Relaxed crystal structures

Ga4AsP3 (P-43m), relaxed in r2SCAN:
{"group": "P-43m", "cell": {"a": 5.505}, "sites": [["Ga", "4e", 0.2542, 0.2542, 0.2542], ["As", "1a", 0, 0, 0], ["P", "3c", 0, 0.5, 0.5]]}

Ga2AsP (R3m), relaxed in r2SCAN:
{"group": "R3m", "cell": {"a": 3.93, "c": 19.261}, "sites": [["Ga", "3a", 0, 0, 0], ["Ga", "3a", 0, 0, 0.4952], ["As", "3a", 0, 0, 0.6224], ["P", "3a", 0, 0, 0.1226]]}

Ga4As3P (P-43m), relaxed in r2SCAN:
{"group": "P-43m", "cell": {"a": 5.611}, "sites": [["Ga", "4e", 0.2457, 0.2457, 0.2457], ["As", "3c", 0, 0.5, 0.5], ["P", "1a", 0, 0, 0]]}

Ga4As3P (P-43m), relaxed in r2SCANh:
{"group": "P-43m", "cell": {"a": 5.6}, "sites": [["Ga", "4e", 0.2457, 0.2457, 0.2457], ["As", "3c", 0, 0.5, 0.5], ["P", "1a", 0, 0, 0]]}

BaGa2As2 (P2/m), relaxed in r2SCAN:
{"group": "P2/m", "cell": {"a": 9.887, "b": 4.121, "c": 12.846, "beta": 96.21}, "sites": [["Ba", "1a", 0, 0, 0], ["Ba", "1g", 0.5, 0, 0.5], ["Ba", "2n", 0.1959, 0.5, 0.2793], ["Ga", "2m", 0.1063, 0, 0.5653], ["Ga", "2m", 0.4032, 0, 0.0525], ["Ga", "2n", 0.203, 0.5, 0.8259], ["Ga", "2n", 0.393, 0.5, 0.7233], ["As", "2m", 0.0646, 0, 0.7591], ["As", "2m", 0.456, 0, 0.2492], ["As", "2n", 0.2535, 0.5, 0.0217], ["As", "2n", 0.2551, 0.5, 0.5424]]}

GaAlAsP (R3m), relaxed in r2SCAN:
{"group": "R3m", "cell": {"a": 3.937, "c": 19.294}, "sites": [["Ga", "3a", 0, 0, 0], ["Al", "3a", 0, 0, 0.4957], ["As", "3a", 0, 0, 0.8729], ["P", "3a", 0, 0, 0.3728]]}

InGaAsP (R3m), relaxed in r2SCAN:
{"group": "R3m", "cell": {"a": 4.082, "c": 20.177}, "sites": [["In", "3a", 0, 0, 0], ["Ga", "3a", 0, 0, 0.495], ["As", "3a", 0, 0, 0.616], ["P", "3a", 0, 0, 0.1267]]}
